Relaxed point defects in Cd2Se2Zn2Te8Cu3Al3 (C2)

Each is one defect in a periodic cell, named by the atoms that it adds and removes. Nearby atoms may have rearranged, and its site needn't be the most stable one. Unless it was free, the lattice is the bulk crystal's, which may come from another functional.

One interstitial H atom (Al12Cd8Cu12HSe8Te32Zn8, charge +1), relaxed in r2SCAN:
81
Lattice="-12.1227 0 0.0052 6.0031 0 -12.1232 3.0015 -15.1779 -6.0616" pbc="T T T"
H -1.2 -12.815 -17.101
Se 4.505 -13.636 -16.66
Se -1.903 -13.88 -16.342
Zn 3.002 -12.331 -15.173
Cu -0.095 -9.278 -15.158
Cu 5.988 -9.268 -15.148
Zn -3.3 -12.27 -14.946
Se 1.469 -13.611 -13.667
Te -1.557 -10.782 -13.665
Te 4.516 -10.776 -13.67
Te -4.659 -7.801 -13.622
Te 1.398 -7.819 -13.634
Te -1.563 -4.827 -13.589
Te 4.5 -4.828 -13.593
Se -4.729 -13.675 -13.547
Zn -0.035 -12.314 -12.153
Zn 5.948 -12.303 -12.075
Al -3.086 -9.285 -12.116
Al 2.974 -9.304 -12.123
Cu -6.115 -6.306 -12.118
Cu -0.06 -6.32 -12.129
Cu -3.084 -3.367 -12.119
Cu 2.964 -3.385 -12.12
Cd -0.002 -0.022 -12.107
Se -1.49 -13.651 -10.651
Te -1.568 -1.86 -10.681
Se 4.481 -13.639 -10.583
Te -4.626 -10.774 -10.582
Te 1.421 -10.775 -10.588
Te -1.511 -7.807 -10.611
Te 4.555 -7.813 -10.622
Te -4.603 -4.828 -10.65
Te 1.451 -4.849 -10.65
Te 4.446 -1.888 -10.638
Zn -2.966 -12.298 -9.206
Zn 2.956 -12.342 -9.123
Cu -6.1 -9.285 -9.08
Cu -0.033 -9.27 -9.09
Al -3.07 -6.312 -9.092
Al 2.996 -6.324 -9.09
Al -6.097 -3.314 -9.088
Al -0.038 -3.315 -9.097
Cd 2.963 -0.09 -9.082
Cd -2.954 -0.163 -8.977
Se -4.449 -13.7 -7.743
Se 1.433 -13.614 -7.605
Te -7.614 -10.789 -7.617
Te -1.503 -10.772 -7.609
Te -4.63 -7.802 -7.56
Te 1.445 -7.822 -7.554
Te -7.597 -4.833 -7.532
Te -1.535 -4.831 -7.534
Te -4.575 -1.878 -7.495
Te 1.488 -1.873 -7.52
Zn -5.564 -11.95 -6.588
Zn -0.035 -12.308 -6.058
Al -3.02 -9.265 -6.067
Cu -6.081 -6.298 -6.06
Cu -0.01 -6.304 -6.067
Cu -3.049 -3.373 -6.05
Cu 3.007 -3.366 -6.07
Cd -0.033 -0.017 -6.067
Al -9.113 -9.293 -6.01
Cd -6.094 -0.018 -6.036
Te -4.575 -4.828 -4.581
Te 1.493 -4.824 -4.591
Te -7.613 -1.876 -4.597
Te -1.548 -1.865 -4.597
Te -4.583 -10.765 -4.525
Te 1.445 -10.782 -4.507
Te -7.538 -7.788 -4.548
Te -1.469 -7.786 -4.549
Cd -9.135 -0.092 -3.079
Al -9.107 -6.304 -3.019
Al -3.044 -6.31 -3.024
Al -6.072 -3.306 -3.023
Al -0.007 -3.306 -3.033
Cd -3.044 -0.086 -3.04
Te -10.579 -1.859 -1.457
Te -4.519 -1.873 -1.463
Cd -0.134 -0.1 -0.11

One interstitial H atom (Al12Cd8Cu12HSe8Te32Zn8, charge -1), loosely relaxed in r2SCAN:
81
Lattice="-12.1227 0 0.0052 6.0031 0 -12.1232 3.0015 -15.1779 -6.0616" pbc="T T T"
Cd -3.131 -15.174 -18.139
Cd 2.959 -15.142 -18.146
Se -1.591 -13.62 -16.628
Se 4.473 -13.601 -16.6
Cu -0.083 -9.267 -15.151
Zn -3.128 -12.31 -15.124
Zn 2.994 -12.235 -15.053
Cu 5.909 -9.31 -15.067
Te -1.537 -10.78 -13.653
Te 1.363 -7.738 -13.653
Se -4.669 -13.596 -13.625
Se 1.419 -13.634 -13.642
Te -4.625 -7.812 -13.65
Te -1.622 -4.771 -13.629
Te 4.5 -4.81 -13.599
Te 4.357 -10.631 -13.506
Zn 5.915 -12.227 -12.159
Cu -5.996 -6.228 -12.176
Cu -0.121 -6.238 -12.172
Cd -3.12 -15.159 -12.124
Cd 2.969 -15.16 -12.114
Zn -0.051 -12.326 -12.113
Al -3.074 -9.301 -12.103
Cu -3.085 -3.292 -12.117
Cu 2.976 -3.32 -12.144
Al 2.756 -8.921 -11.718
Te 1.407 -4.77 -10.714
Se -1.549 -13.649 -10.592
Se 4.506 -13.617 -10.586
Te -4.601 -10.817 -10.577
Te -1.496 -7.801 -10.612
H 1.982 -7.803 -10.596
Te 4.85 -7.803 -10.616
Te -4.568 -4.769 -10.625
Te 4.476 -1.857 -10.643
Te -1.576 -1.821 -10.639
Te 1.373 -10.828 -10.497
Al 2.759 -6.705 -9.48
Zn -3.084 -12.368 -9.079
Zn 2.984 -12.329 -9.065
Al -3.059 -6.309 -9.091
Al -0.029 -3.282 -9.087
Cd -3.101 -0.068 -9.065
Cd 2.989 -0.057 -9.081
Cu -5.986 -9.335 -9.013
Cu -0.122 -9.337 -9.025
Al -6.181 -3.367 -9.037
Te -7.749 -4.959 -7.684
Se -4.624 -13.656 -7.574
Se 1.454 -13.635 -7.552
Te -7.576 -10.777 -7.582
Te -1.577 -10.827 -7.554
Te 1.371 -7.86 -7.52
Te -4.599 -7.782 -7.52
Te -1.539 -4.806 -7.531
Te -4.618 -1.859 -7.522
Te 1.499 -1.843 -7.508
Cu -6.16 -6.245 -6.131
Cu -9.08 -3.413 -6.135
Cu -3.081 -3.337 -6.072
Zn -6.095 -12.321 -6.041
Zn -0.039 -12.327 -6.024
Al -3.068 -9.307 -6.012
Al 2.977 -9.316 -6.037
Cu -0.044 -6.294 -6.048
Te -7.539 -7.797 -4.579
Te -4.608 -4.814 -4.61
Te 1.484 -4.809 -4.607
Te -7.638 -1.865 -4.633
Te -1.561 -1.851 -4.6
Te -4.616 -10.789 -4.489
Te 1.422 -10.772 -4.475
Te -1.485 -7.801 -4.531
Al -9.101 -6.307 -3.063
Cd -9.116 -0.072 -3.052
Al -3.06 -6.288 -3.04
Al -6.086 -3.272 -3.048
Al -0.01 -3.29 -3.037
Cd -3.032 -0.055 -3.025
Te -10.62 -1.827 -1.455
Te -4.553 -1.826 -1.47
